Relaxed surfaces of Ni13Al2Ir8B6 (Fm-3m)

Miller indices refer to the conventional cell with roughly a = 10.9 Å. A slab's termination, or an adsorbate's site, needn't be the most stable one. Unless it was free, the lattice is the bulk crystal's, which may come from another functional.

A (111) slab (8 Al, 24 B, 32 Ir and 52 Ni atoms, net moment 1.9 μB), relaxed in r2SCAN with the first 58 atoms held:
116
Lattice="7.6625 0 0 -3.8313 6.6359 0 0 0 38.6187" pbc="T T F"
Ir 0 0 6.116
Ni -1.233 2.17 6.779
Ni 1.233 2.17 6.779
Ni -2.568 4.484 6.779
Ni 2.568 4.484 6.779
Ni -1.336 6.618 6.779
Ni 1.336 6.618 6.779
Ni 0 4.424 6.872
Ir 3.831 2.212 7.298
B 3.831 0.159 8.395
B 2.053 3.238 8.395
B 5.609 3.238 8.395
Al 0 0 8.478
Ni 0 2.939 8.853
Ni -1.286 5.166 8.853
Ni 1.286 5.166 8.853
Ir 2.022 1.168 9.069
Ir 5.64 1.168 9.069
Ir 3.831 4.301 9.069
Ir 3.831 0.041 10.63
Ir 1.951 3.298 10.63
Ir 5.712 3.298 10.63
Ni 0 1.462 10.927
Ni -2.565 5.905 10.927
Ni 2.565 5.905 10.927
B 2.064 1.192 11.305
B 5.598 1.192 11.305
B 3.831 4.252 11.305
Al 0 4.424 11.429
Ir 3.831 2.212 12.165
Ni 0 0 13.005
Ni 2.535 0 12.993
Ni 5.128 0 12.993
Ni -1.268 2.195 12.993
Ni 1.268 2.195 12.993
Ni -2.564 4.44 12.993
Ni 2.564 4.44 12.993
Ir 0 4.424 13.819
Al 3.831 2.212 14.559
B 0 2.386 14.682
B -1.765 5.443 14.682
B 1.765 5.443 14.682
Ni 1.268 0.732 15.067
Ni 6.394 0.732 15.067
Ni 3.831 5.172 15.067
Ir -1.877 3.34 15.355
Ir 1.877 3.34 15.355
Ir 0 6.592 15.355
Ir 0 2.256 16.893
Ir -1.877 5.508 16.893
Ir 1.877 5.508 16.893
Ni 2.563 1.48 17.181
Ni 5.099 1.48 17.181
Ni 3.831 3.676 17.181
B -1.765 3.405 17.566
B 1.765 3.405 17.566
B 0 6.462 17.566
Al 0 0 17.689
Ir 0 4.424 18.431
Ni 3.831 2.212 19.244
Ni 2.563 0.016 19.255
Ni 5.099 0.016 19.255
Ni 1.295 2.212 19.255
Ni 6.367 2.212 19.255
Ni 2.563 4.408 19.255
Ni 5.099 4.408 19.255
Ir 0 0 20.083
Al 0 4.424 20.824
B 1.769 1.021 20.942
B 5.893 1.021 20.942
B 3.831 4.593 20.942
Ni 3.831 0.75 21.321
Ni 2.565 2.943 21.321
Ni 5.098 2.943 21.321
Ir 0 2.169 21.621
Ir -1.953 5.552 21.621
Ir 1.953 5.552 21.621
Ir 1.882 1.087 23.151
Ir 5.78 1.087 23.151
Ir 3.831 4.462 23.151
Ni -1.268 3.692 23.439
Ni 1.268 3.692 23.439
Ni 0 5.888 23.439
B 0 2.045 23.834
B -2.06 5.613 23.834
B 2.06 5.613 23.834
Al 3.831 2.212 23.949
Ir 0 0 24.675
Ni -1.275 2.234 25.508
Ni 1.275 2.234 25.508
Ni -2.534 4.415 25.508
Ni 0 4.424 25.498
Ni 2.534 4.415 25.508
Ni -1.26 6.623 25.508
Ni 1.26 6.623 25.508
Ir 3.831 2.212 26.338
Al 0 0 27.059
B 3.831 0.189 27.292
B 2.08 3.223 27.292
B 5.583 3.223 27.292
Ni 0 2.989 27.553
Ni -1.243 5.141 27.553
Ni 1.243 5.141 27.553
Ir 1.95 1.126 27.833
Ir 5.713 1.126 27.833
Ir 3.831 4.384 27.833
Ir 3.831 0.213 29.52
Ir 2.1 3.211 29.52
Ir 5.562 3.211 29.52
Ni 0 1.488 29.628
Ni -2.543 5.892 29.628
Ni 2.543 5.892 29.628
Al 0 4.424 29.823
B 2 1.155 29.955
B 5.663 1.155 29.955
B 3.831 4.327 29.955

A (111) slab (8 Al, 24 B, 32 Ir and 52 Ni atoms, net moment 1.7 μB), relaxed in r2SCAN with the first 58 atoms held:
116
Lattice="7.6625 0 0 -3.8313 6.6359 0 0 0 38.6187" pbc="T T F"
B 2 1.155 6.16
B 5.663 1.155 6.16
B 3.831 4.327 6.16
Al 0 4.424 6.289
Ni 0 1.487 6.486
Ni -2.544 5.893 6.486
Ni 2.544 5.893 6.486
Ir 3.831 0.214 6.593
Ir 2.101 3.211 6.593
Ir 5.562 3.211 6.593
Ir 1.951 1.127 8.282
Ir 5.711 1.127 8.282
Ir 3.831 4.383 8.282
Ni 0 2.988 8.555
Ni -1.244 5.142 8.555
Ni 1.244 5.142 8.555
B 3.831 0.189 8.827
B 2.079 3.224 8.827
B 5.583 3.224 8.827
Al 0 0 9.05
Ir 3.831 2.212 9.781
Ni -1.267 2.228 10.606
Ni 1.267 2.228 10.606
Ni -2.535 4.424 10.606
Ni 0 4.424 10.594
Ni 2.535 4.424 10.606
Ni -1.268 6.619 10.606
Ni 1.268 6.619 10.606
Ir 0 0 11.435
Al 3.831 2.212 12.17
B 0 2.04 12.294
B -2.064 5.616 12.294
B 2.064 5.616 12.294
Ni -1.266 3.693 12.673
Ni 1.266 3.693 12.673
Ni 0 5.886 12.673
Ir 1.88 1.086 12.969
Ir 5.782 1.086 12.969
Ir 3.831 4.465 12.969
Ir 0 2.171 14.501
Ir -1.951 5.55 14.501
Ir 1.951 5.55 14.501
Ni 3.831 0.75 14.797
Ni 2.565 2.943 14.797
Ni 5.098 2.943 14.797
B 1.767 1.02 15.176
B 5.896 1.02 15.176
B 3.831 4.596 15.176
Al 0 4.424 15.3
Ir 0 0 16.035
Ni 2.563 0.017 16.864
Ni 5.099 0.017 16.864
Ni 1.296 2.212 16.864
Ni 3.831 2.212 16.875
Ni 6.366 2.212 16.864
Ni 2.564 4.408 16.864
Ni 5.098 4.408 16.864
Ir 0 4.424 17.689
Al 0 0 18.43
B -1.767 3.404 18.551
B 1.767 3.404 18.551
B 0 6.464 18.551
Ni 2.563 1.48 18.935
Ni 5.1 1.48 18.935
Ni 3.831 3.677 18.935
Ir 0 2.256 19.229
Ir -1.877 5.508 19.229
Ir 1.877 5.508 19.229
Ir -1.885 3.336 20.76
Ir 1.885 3.336 20.76
Ir 0 6.601 20.76
Ni 1.269 0.733 21.058
Ni 6.393 0.733 21.058
Ni 3.831 5.171 21.058
B 0 2.381 21.439
B -1.769 5.445 21.439
B 1.769 5.445 21.439
Al 3.831 2.212 21.588
Ir 0 4.424 22.275
Ni 0 0 23.127
Ni 2.54 0.002 23.128
Ni 5.122 0.002 23.128
Ni 1.272 2.199 23.128
Ni 6.391 2.199 23.128
Ni 2.563 4.435 23.128
Ni 5.1 4.435 23.128
Ir 3.831 2.212 23.979
Al 0 4.424 24.65
B 2.063 1.191 24.823
B 5.599 1.191 24.823
B 3.831 4.254 24.823
Ni 0 1.452 25.213
Ni -2.574 5.91 25.213
Ni 2.574 5.91 25.213
Ir 3.831 0.025 25.48
Ir 1.937 3.306 25.48
Ir 5.726 3.306 25.48
Ir 2.03 1.172 27.051
Ir 5.633 1.172 27.051
Ir 3.831 4.292 27.051
Ni 0 2.943 27.27
Ni -1.283 5.165 27.27
Ni 1.283 5.165 27.27
Al 0 0 27.628
B 3.831 0.156 27.721
B 2.051 3.24 27.721
B 5.611 3.24 27.721
Ir 3.831 2.212 28.826
Ni -1.233 2.17 29.339
Ni 1.233 2.17 29.339
Ni 0 4.424 29.253
Ni -2.568 4.482 29.339
Ni 2.568 4.482 29.339
Ni -1.335 6.619 29.339
Ni 1.335 6.619 29.339
Ir 0 0 29.994

A (111) slab with H2O added as an adsorbate (8 Al, 24 B, 2 H, 32 Ir, 52 Ni and 1 O atoms, net moment 2 μB), relaxed in r2SCAN with the first 58 atoms held:
119
Lattice="7.6625 0 0 -3.8313 6.6359 0 0 0 38.6187" pbc="T T F"
Ir 0 0 6.116
Ni -1.233 2.17 6.779
Ni 1.233 2.17 6.779
Ni -2.568 4.484 6.779
Ni 2.568 4.484 6.779
Ni -1.336 6.618 6.779
Ni 1.336 6.618 6.779
Ni 0 4.424 6.872
Ir 3.831 2.212 7.298
B 3.831 0.159 8.395
B 2.053 3.238 8.395
B 5.609 3.238 8.395
Al 0 0 8.478
Ni 0 2.939 8.853
Ni -1.286 5.166 8.853
Ni 1.286 5.166 8.853
Ir 2.022 1.168 9.069
Ir 5.64 1.168 9.069
Ir 3.831 4.301 9.069
Ir 3.831 0.041 10.63
Ir 1.951 3.298 10.63
Ir 5.712 3.298 10.63
Ni 0 1.462 10.927
Ni -2.565 5.905 10.927
Ni 2.565 5.905 10.927
B 2.064 1.192 11.305
B 5.598 1.192 11.305
B 3.831 4.252 11.305
Al 0 4.424 11.429
Ir 3.831 2.212 12.165
Ni 0 0 13.005
Ni 2.535 0 12.993
Ni 5.128 0 12.993
Ni -1.268 2.195 12.993
Ni 1.268 2.195 12.993
Ni -2.564 4.44 12.993
Ni 2.564 4.44 12.993
Ir 0 4.424 13.819
Al 3.831 2.212 14.559
B 0 2.386 14.682
B -1.765 5.443 14.682
B 1.765 5.443 14.682
Ni 1.268 0.732 15.067
Ni 6.394 0.732 15.067
Ni 3.831 5.172 15.067
Ir -1.877 3.34 15.355
Ir 1.877 3.34 15.355
Ir 0 6.592 15.355
Ir 0 2.256 16.893
Ir -1.877 5.508 16.893
Ir 1.877 5.508 16.893
Ni 2.563 1.48 17.181
Ni 5.099 1.48 17.181
Ni 3.831 3.676 17.181
B -1.765 3.405 17.566
B 1.765 3.405 17.566
B 0 6.462 17.566
Al 0 0 17.689
Ir 0 4.424 18.43
Ni 3.832 2.212 19.244
Ni 2.564 0.015 19.255
Ni 5.101 0.015 19.255
Ni 1.295 2.212 19.255
Ni 6.369 2.212 19.255
Ni 2.564 4.409 19.255
Ni 5.1 4.409 19.255
Ir 0.001 0.001 20.084
Al 0.002 4.425 20.823
B 1.771 1.022 20.941
B 5.895 1.022 20.942
B 3.833 4.594 20.942
Ni 3.833 0.749 21.321
Ni 2.566 2.944 21.321
Ni 5.1 2.944 21.321
Ir 0.002 2.169 21.621
Ir -1.952 5.552 21.621
Ir 1.955 5.553 21.622
Ir 1.887 1.089 23.15
Ir 5.779 1.09 23.151
Ir 3.834 4.46 23.151
Ni -1.265 3.694 23.44
Ni 1.269 3.693 23.439
Ni 0.002 5.888 23.439
B 0.002 2.046 23.833
B -2.058 5.614 23.833
B 2.062 5.614 23.832
Al 3.833 2.213 23.96
Ir 0.002 0.001 24.667
Ni -1.269 2.236 25.51
Ni 1.275 2.234 25.508
Ni -2.529 4.419 25.51
Ni 0.002 4.425 25.508
Ni 2.536 4.419 25.508
Ni -1.258 6.622 25.508
Ni 1.264 6.622 25.508
Ir 3.835 2.214 26.348
Al 0.005 0.003 27.047
B 3.834 0.189 27.273
B 2.081 3.226 27.272
B 5.587 3.226 27.287
Ni 0.004 2.992 27.569
Ni -1.238 5.142 27.57
Ni 1.242 5.141 27.569
Ir 1.948 1.124 27.833
Ir 5.722 1.123 27.832
Ir 3.833 4.393 27.832
Ir 3.835 0.209 29.503
Ir 2.098 3.217 29.502
Ir 5.565 3.213 29.507
Ni 0.004 1.493 29.633
Ni -2.537 5.893 29.633
Ni 2.549 5.896 29.624
B 2.013 1.162 29.959
B 5.659 1.156 29.957
B 3.831 4.323 29.957
Al -0.011 4.419 30.01
O 0.217 4.537 32.009
H 1.062 4.09 32.182
H 0.375 5.482 32.175

A (111) slab with NH3 added as an adsorbate (8 Al, 24 B, 3 H, 32 Ir, 1 N and 52 Ni atoms, net moment 2 μB), relaxed in r2SCAN with the first 58 atoms held:
120
Lattice="7.6625 0 0 -3.8313 6.6359 0 0 0 38.6187" pbc="T T F"
Ir 0 0 6.116
Ni -1.233 2.17 6.779
Ni 1.233 2.17 6.779
Ni -2.568 4.484 6.779
Ni 2.568 4.484 6.779
Ni -1.336 6.618 6.779
Ni 1.336 6.618 6.779
Ni 0 4.424 6.872
Ir 3.831 2.212 7.298
B 3.831 0.159 8.395
B 2.053 3.238 8.395
B 5.609 3.238 8.395
Al 0 0 8.478
Ni 0 2.939 8.853
Ni -1.286 5.166 8.853
Ni 1.286 5.166 8.853
Ir 2.022 1.168 9.069
Ir 5.64 1.168 9.069
Ir 3.831 4.301 9.069
Ir 3.831 0.041 10.63
Ir 1.951 3.298 10.63
Ir 5.712 3.298 10.63
Ni 0 1.462 10.927
Ni -2.565 5.905 10.927
Ni 2.565 5.905 10.927
B 2.064 1.192 11.305
B 5.598 1.192 11.305
B 3.831 4.252 11.305
Al 0 4.424 11.429
Ir 3.831 2.212 12.165
Ni 0 0 13.005
Ni 2.535 0 12.993
Ni 5.128 0 12.993
Ni -1.268 2.195 12.993
Ni 1.268 2.195 12.993
Ni -2.564 4.44 12.993
Ni 2.564 4.44 12.993
Ir 0 4.424 13.819
Al 3.831 2.212 14.559
B 0 2.386 14.682
B -1.765 5.443 14.682
B 1.765 5.443 14.682
Ni 1.268 0.732 15.067
Ni 6.394 0.732 15.067
Ni 3.831 5.172 15.067
Ir -1.877 3.34 15.355
Ir 1.877 3.34 15.355
Ir 0 6.592 15.355
Ir 0 2.256 16.893
Ir -1.877 5.508 16.893
Ir 1.877 5.508 16.893
Ni 2.563 1.48 17.181
Ni 5.099 1.48 17.181
Ni 3.831 3.676 17.181
B -1.765 3.405 17.566
B 1.765 3.405 17.566
B 0 6.462 17.566
Al 0 0 17.689
Ir 0 4.424 18.43
Ni 3.831 2.212 19.244
Ni 2.562 0.015 19.255
Ni 5.099 0.015 19.254
Ni 1.294 2.212 19.255
Ni 6.368 2.212 19.254
Ni 2.563 4.409 19.254
Ni 5.099 4.409 19.254
Ir 7.662 0 20.083
Al -0.001 4.424 20.823
B 1.769 1.021 20.941
B 5.892 1.021 20.941
B 3.831 4.592 20.941
Ni 3.83 0.748 21.32
Ni 2.563 2.943 21.32
Ni 5.098 2.943 21.32
Ir -0.001 2.168 21.621
Ir -1.954 5.551 21.621
Ir 1.953 5.551 21.621
Ir 1.885 1.088 23.15
Ir 5.776 1.088 23.15
Ir 3.83 4.458 23.15
Ni -1.267 3.692 23.439
Ni 1.266 3.692 23.439
Ni -0.001 5.886 23.439
B -0.001 2.045 23.832
B -2.061 5.613 23.832
B 2.059 5.613 23.832
Al 3.83 2.211 23.96
Ir 7.661 -0.001 24.666
Ni -1.273 2.233 25.508
Ni 1.271 2.233 25.508
Ni -2.534 4.417 25.508
Ni -0.001 4.423 25.507
Ni 2.531 4.417 25.507
Ni -1.262 6.62 25.508
Ni 1.26 6.62 25.507
Ir 3.83 2.211 26.349
Al 7.661 0 27.045
B 3.83 0.187 27.276
B 2.076 3.224 27.276
B 5.583 3.224 27.276
Ni -0.002 2.991 27.568
Ni -1.242 5.14 27.568
Ni 1.239 5.14 27.569
Ir 1.942 1.121 27.83
Ir 5.718 1.121 27.831
Ir 3.829 4.392 27.83
Ir 3.83 0.211 29.499
Ir 2.097 3.212 29.5
Ir 5.562 3.212 29.5
Ni -0.002 1.486 29.628
Ni -2.546 5.892 29.628
Ni 2.542 5.892 29.627
B 2.003 1.156 29.956
B 5.657 1.157 29.956
B 3.829 4.321 29.956
Al -0.002 4.423 30.019
N -0.008 4.425 32.064
H -0.167 3.484 32.414
H 0.884 4.762 32.415
H -0.748 5.032 32.406

A (111) slab with NH3 added as an adsorbate (8 Al, 24 B, 3 H, 32 Ir, 1 N and 52 Ni atoms, net moment 1 μB), relaxed in r2SCAN with the first 58 atoms held:
120
Lattice="7.6625 0 0 -3.8313 6.6359 0 0 0 38.6187" pbc="T T F"
B 2 1.155 6.16
B 5.663 1.155 6.16
B 3.831 4.327 6.16
Al 0 4.424 6.289
Ni 0 1.487 6.486
Ni -2.544 5.893 6.486
Ni 2.544 5.893 6.486
Ir 3.831 0.214 6.593
Ir 2.101 3.211 6.593
Ir 5.562 3.211 6.593
Ir 1.951 1.127 8.282
Ir 5.711 1.127 8.282
Ir 3.831 4.383 8.282
Ni 0 2.988 8.555
Ni -1.244 5.142 8.555
Ni 1.244 5.142 8.555
B 3.831 0.189 8.827
B 2.079 3.224 8.827
B 5.583 3.224 8.827
Al 0 0 9.05
Ir 3.831 2.212 9.781
Ni -1.267 2.228 10.606
Ni 1.267 2.228 10.606
Ni -2.535 4.424 10.606
Ni 0 4.424 10.594
Ni 2.535 4.424 10.606
Ni -1.268 6.619 10.606
Ni 1.268 6.619 10.606
Ir 0 0 11.435
Al 3.831 2.212 12.17
B 0 2.04 12.294
B -2.064 5.616 12.294
B 2.064 5.616 12.294
Ni -1.266 3.693 12.673
Ni 1.266 3.693 12.673
Ni 0 5.886 12.673
Ir 1.88 1.086 12.969
Ir 5.782 1.086 12.969
Ir 3.831 4.465 12.969
Ir 0 2.171 14.501
Ir -1.951 5.55 14.501
Ir 1.951 5.55 14.501
Ni 3.831 0.75 14.797
Ni 2.565 2.943 14.797
Ni 5.098 2.943 14.797
B 1.767 1.02 15.176
B 5.896 1.02 15.176
B 3.831 4.596 15.176
Al 0 4.424 15.3
Ir 0 0 16.035
Ni 2.563 0.017 16.864
Ni 5.099 0.017 16.864
Ni 1.296 2.212 16.864
Ni 3.831 2.212 16.875
Ni 6.366 2.212 16.864
Ni 2.564 4.408 16.864
Ni 5.098 4.408 16.864
Ir 0 4.424 17.689
Al 0 0 18.43
B -1.767 3.404 18.551
B 1.767 3.404 18.551
B 0 6.464 18.551
Ni 2.562 1.479 18.934
Ni 5.1 1.479 18.934
Ni 3.831 3.678 18.934
Ir 0 2.256 19.23
Ir -1.877 5.508 19.23
Ir 1.877 5.508 19.23
Ir -1.888 3.334 20.759
Ir 1.888 3.334 20.759
Ir 0 6.604 20.759
Ni 1.269 0.733 21.059
Ni 6.393 0.733 21.059
Ni 3.831 5.17 21.059
B 0 2.381 21.439
B -1.769 5.445 21.439
B 1.769 5.445 21.439
Al 3.831 2.212 21.597
Ir 0 4.424 22.265
Ni 0 0 23.132
Ni 2.541 0.002 23.129
Ni 5.121 0.002 23.129
Ni 1.272 2.2 23.129
Ni 6.391 2.2 23.129
Ni 2.562 4.434 23.129
Ni 5.101 4.434 23.129
Ir 3.831 2.212 23.987
Al 0 4.424 24.638
B 2.064 1.192 24.822
B 5.599 1.192 24.822
B 3.831 4.253 24.822
Ni 0 1.456 25.219
Ni -2.57 5.908 25.219
Ni 2.57 5.908 25.219
Ir 3.831 0.018 25.481
Ir 1.931 3.309 25.481
Ir 5.732 3.309 25.481
Ir 2.032 1.173 27.045
Ir 5.63 1.173 27.045
Ir 3.831 4.289 27.045
Ni 0 2.959 27.298
Ni -1.268 5.156 27.298
Ni 1.268 5.156 27.298
Al 0 0 27.61
B 3.831 0.158 27.722
B 2.053 3.239 27.722
B 5.61 3.239 27.722
Ir 3.831 2.212 28.836
Ni 2.474 0.002 29.327
Ni 5.188 0.002 29.327
Ni 1.239 2.142 29.327
Ni 6.424 2.141 29.327
Ni 2.596 4.492 29.327
Ni 5.067 4.492 29.327
Ni 0 4.424 29.413
Ir 0 0 29.983
N 0 4.424 31.428
H -0.039 3.473 31.785
H -0.804 4.933 31.785
H 0.843 4.865 31.785
